Relaxed surfaces of O3RaSn (Pm-3m)

Miller indices refer to the conventional cell with roughly a = 4.2 Å. A slab's termination, or an adsorbate's site, needn't be the most stable one. Unless it was free, the lattice is the bulk crystal's, which may come from another functional.

A (100) slab (12 O, 4 Ra and 4 Sn atoms), relaxed in r2SCAN+rVV10 with the first 10 atoms held:
20
Lattice="4.1665 0 0 0 4.1665 0 0 0 30.5029" pbc="T T F"
Ra 0 0 12.127
O 2.083 2.083 12.127
O 2.083 0 14.21
O 0 2.083 14.21
Sn 2.083 2.083 14.21
Ra 0 0 16.293
O 2.083 2.083 16.293
O 2.083 0 18.376
O 0 2.083 18.376
Sn 2.083 2.083 18.376
Ra 0 0 8.03
O 2.083 2.083 7.988
O 2.083 0 10.03
O 0 2.083 10.03
Sn 2.083 2.083 10.026
Ra 0 0 20.505
O 2.083 2.083 20.46
O 2.083 0 22.53
O 0 2.083 22.53
Sn 2.083 2.083 22.499

A (111) slab (36 O, 12 Ra and 12 Sn atoms), relaxed in r2SCAN+rVV10:
60
Lattice="5.8924 0 0 0 10.2059 0 0 0 30.3533" pbc="T T F"
Sn 0 0.009 8.101
O 1.481 0.81 9.141
O 4.412 0.81 9.141
Ra 0 3.631 9.057
Ra 2.946 8.235 9.111
O 2.946 3.34 9.244
O 1.41 5.985 9.248
O 4.482 5.985 9.248
O 0 8.523 9.153
Sn 2.946 1.685 10.328
Sn 0 6.816 10.401
Ra 2.946 5.057 11.445
O 2.946 10.191 11.513
Ra 0 0.02 11.608
O 1.444 2.526 11.554
O 4.448 2.526 11.554
O 0 5.083 11.606
O 1.486 7.7 11.56
O 4.406 7.7 11.56
Sn 0 3.392 12.768
Sn 2.946 8.514 12.778
O 0 1.696 13.984
Ra 2.946 1.711 13.966
O 1.474 4.24 13.978
O 4.419 4.24 13.978
Ra 0 6.792 13.974
O 2.946 6.809 13.971
O 1.475 9.365 13.978
O 4.418 9.365 13.978
Sn 0 0.003 15.202
Sn 2.946 5.1 15.151
O 1.473 0.863 16.375
O 4.42 0.863 16.375
Ra 0 3.392 16.387
O 2.946 3.407 16.369
O 1.472 5.943 16.375
O 4.421 5.943 16.375
O 0 8.5 16.382
Ra 2.946 8.517 16.379
Sn 2.946 1.711 17.585
Sn 0 6.795 17.575
O 2.946 0.02 18.747
Ra 2.946 5.083 18.745
O 1.502 2.577 18.799
O 4.391 2.577 18.799
O 0 5.118 18.841
O 1.46 7.609 18.793
O 4.432 7.609 18.793
Ra 0 0.046 18.908
Sn 0 3.418 20.025
Sn 2.946 8.493 19.952
O 0 1.763 21.109
O 1.536 9.323 21.105
O 4.357 9.323 21.105
O 1.465 4.293 21.212
O 4.427 4.293 21.212
O 2.946 6.786 21.201
Ra 0 7.074 21.243
Ra 2.946 1.472 21.297
Sn 2.946 5.094 22.252

A (221) slab (48 O, 16 Ra and 16 Sn atoms), relaxed in r2SCAN+rVV10 with the first 26 atoms held:
80
Lattice="9.3167 0 0 -3.7267 11.18 0 0 0 27.0308" pbc="T T F"
O 8.385 1.242 12.127
Sn 2.795 4.037 12.127
O 7.453 4.037 12.127
O 6.522 6.832 12.127
Sn 0.932 9.627 12.127
O 5.59 9.627 12.127
Ra 5.59 1.863 12.821
O 4.658 4.658 12.821
Ra 3.727 7.453 12.821
O 2.795 10.248 12.821
O 2.795 2.484 13.515
O 1.863 5.279 13.515
Sn 6.522 5.279 13.515
O 0.932 8.074 13.515
O 0 10.869 13.515
Sn 4.658 10.869 13.515
O 0.932 0.311 14.21
Ra 0 3.106 14.21
O -0.932 5.901 14.21
Ra -1.863 8.696 14.21
Sn 2.795 0.932 14.904
O 7.453 0.932 14.904
O 6.522 3.727 14.904
Sn 0.932 6.522 14.904
O 5.59 6.522 14.904
O 4.658 9.317 14.904
Sn 1.032 0.414 8.086
O 5.418 0.134 8.189
O 3.839 5.681 8.251
O 1.328 6.853 8.394
O 2.766 1.324 8.566
Ra 1.669 4.004 8.579
Ra 0.003 9.093 8.555
Sn 4.653 1.436 9.435
O -0.037 1.519 9.359
O -1.834 7.279 9.439
O -2.665 10.05 9.366
O -0.843 4.311 9.45
Sn 2.963 7.024 9.452
Ra 5.913 5.059 9.698
Ra 3.694 10.611 9.99
O 6.45 2.2 10.067
O 4.611 7.947 10.067
O 3.752 2.906 10.563
O 1.867 8.479 10.624
Sn 8.361 2.793 10.72
Sn -2.79 8.425 10.728
O 4.552 0.031 10.862
O 2.675 5.613 10.854
O 0.977 3.37 11.413
Ra -0.049 6.229 11.353
O -0.918 9.044 11.442
Ra 1.854 0.647 11.498
Ra 3.717 4.378 15.536
O 4.634 1.571 15.596
O 2.778 7.083 15.613
Ra 1.895 9.983 15.688
O 1.951 2.286 16.155
O 0.055 7.81 16.2
Sn 6.522 2.209 16.312
Sn 4.649 7.781 16.303
O -1.001 10.638 16.412
O 0.865 5.028 16.456
O -2.818 8.483 16.928
O -0.927 2.928 16.984
Ra 7.441 5.592 17.035
Ra 5.31 11.14 17.31
O 6.441 0.721 17.6
Sn 1.006 3.288 17.594
Sn -0.983 8.864 17.587
O 3.665 8.938 17.578
O 5.438 3.436 17.668
O 4.684 6.209 17.668
Ra 3.851 1.087 18.454
O 2.58 4.326 18.478
Ra 1.866 7.199 18.48
O 0.5 9.686 18.57
O 1.141 1.788 18.841
O -0.876 7.287 18.815
Sn 4.51 4.685 18.944

A (211) slab (18 O, 6 Ra and 6 Sn atoms), relaxed in r2SCAN+rVV10:
30
Lattice="5.8924 0 0 0 7.2167 0 0 0 26.1259" pbc="T T F"
O 5.792 7.135 7.544
Ra 5.793 2.324 8.624
O 2.851 2.278 8.967
Sn 5.795 5.952 9.003
O 1.371 4.809 9.602
O 4.325 4.811 9.603
Sn 2.849 3.574 10.436
Ra 2.849 0.066 10.49
O 5.796 0.089 10.508
O 1.348 2.426 11.419
O 4.35 2.426 11.419
O 2.849 4.823 12.111
Sn 5.795 1.239 12.262
Ra 5.795 4.773 12.261
O 1.376 0 13.063
O 4.322 0 13.063
Ra 2.849 2.444 13.865
Sn 2.849 5.978 13.864
O 5.795 2.393 14.015
O 1.404 4.79 14.707
O 4.294 4.791 14.707
O 2.85 7.128 15.618
Ra 5.795 7.151 15.636
Sn 5.795 3.642 15.689
O 1.379 2.406 16.523
O 4.317 2.408 16.524
Sn 2.849 1.265 17.123
O 5.797 4.939 17.159
Ra 2.847 4.892 17.502
O 2.846 0.082 18.582

A (100) slab (48 O, 16 Ra and 16 Sn atoms), relaxed in r2SCAN+rVV10:
80
Lattice="5.8924 0 0 0 11.7847 0 0 0 32.5861" pbc="T T F"
Ra 0 0.066 8.005
O 2.946 0.22 7.974
O 0 2.726 7.974
Ra 2.946 2.881 8.005
Sn 0 3.007 9.946
Sn 2.946 11.724 9.946
O 1.576 4.44 9.953
O 4.316 4.44 9.953
O 1.37 10.291 9.953
O 4.522 10.291 9.953
O 1.473 1.473 10.08
O 4.419 1.473 10.08
O 1.473 7.365 10.088
O 4.419 7.365 10.088
Sn 2.946 5.948 10.173
Sn 0 8.783 10.173
Ra 0 0.035 12.081
Ra 2.946 2.911 12.081
O 0 3.033 12.073
Ra 0 5.864 12.122
Ra 2.946 8.867 12.122
O 2.946 11.698 12.073
O 2.946 5.896 12.186
O 0 8.835 12.186
O 1.473 1.473 14.158
O 4.419 1.473 14.158
Sn 0 2.957 14.174
O 1.474 4.424 14.223
O 4.419 4.424 14.223
O 1.473 7.365 14.223
O 4.419 7.365 14.223
O 1.472 10.307 14.223
O 4.42 10.307 14.223
Sn 2.946 11.774 14.174
Sn 2.946 5.897 14.25
Sn 0 8.834 14.25
Ra 0 0.001 16.272
O 2.946 0.016 16.262
O 0 2.93 16.262
Ra 2.946 2.945 16.272
Ra 0 5.893 16.314
O 2.946 5.909 16.324
O 0 8.822 16.324
Ra 2.946 8.838 16.314
Sn 2.946 0.004 18.336
Sn 0 2.942 18.336
O 1.473 1.473 18.363
O 4.419 1.473 18.363
O 1.472 4.415 18.363
O 4.42 4.415 18.363
Sn 2.946 5.882 18.412
O 1.473 7.365 18.428
O 4.419 7.365 18.428
Sn 0 8.849 18.412
O 1.474 10.316 18.363
O 4.419 10.316 18.363
O 2.946 0.003 20.401
O 0 2.943 20.401
Ra 2.946 2.975 20.464
O 2.946 5.806 20.514
Ra 0 5.927 20.505
Ra 2.946 8.804 20.505
O 0 8.925 20.514
Ra 0 11.756 20.464
Sn 2.946 0.056 22.413
Sn 0 2.89 22.413
O 1.473 1.473 22.498
O 4.419 1.473 22.498
O 1.473 7.365 22.506
O 4.419 7.365 22.506
O 1.37 4.398 22.634
O 4.522 4.398 22.634
Sn 2.946 5.832 22.64
Sn 0 8.899 22.64
O 1.576 10.333 22.634
O 4.316 10.333 22.634
Ra 0 5.958 24.581
O 2.946 6.113 24.612
O 0 8.618 24.612
Ra 2.946 8.773 24.581
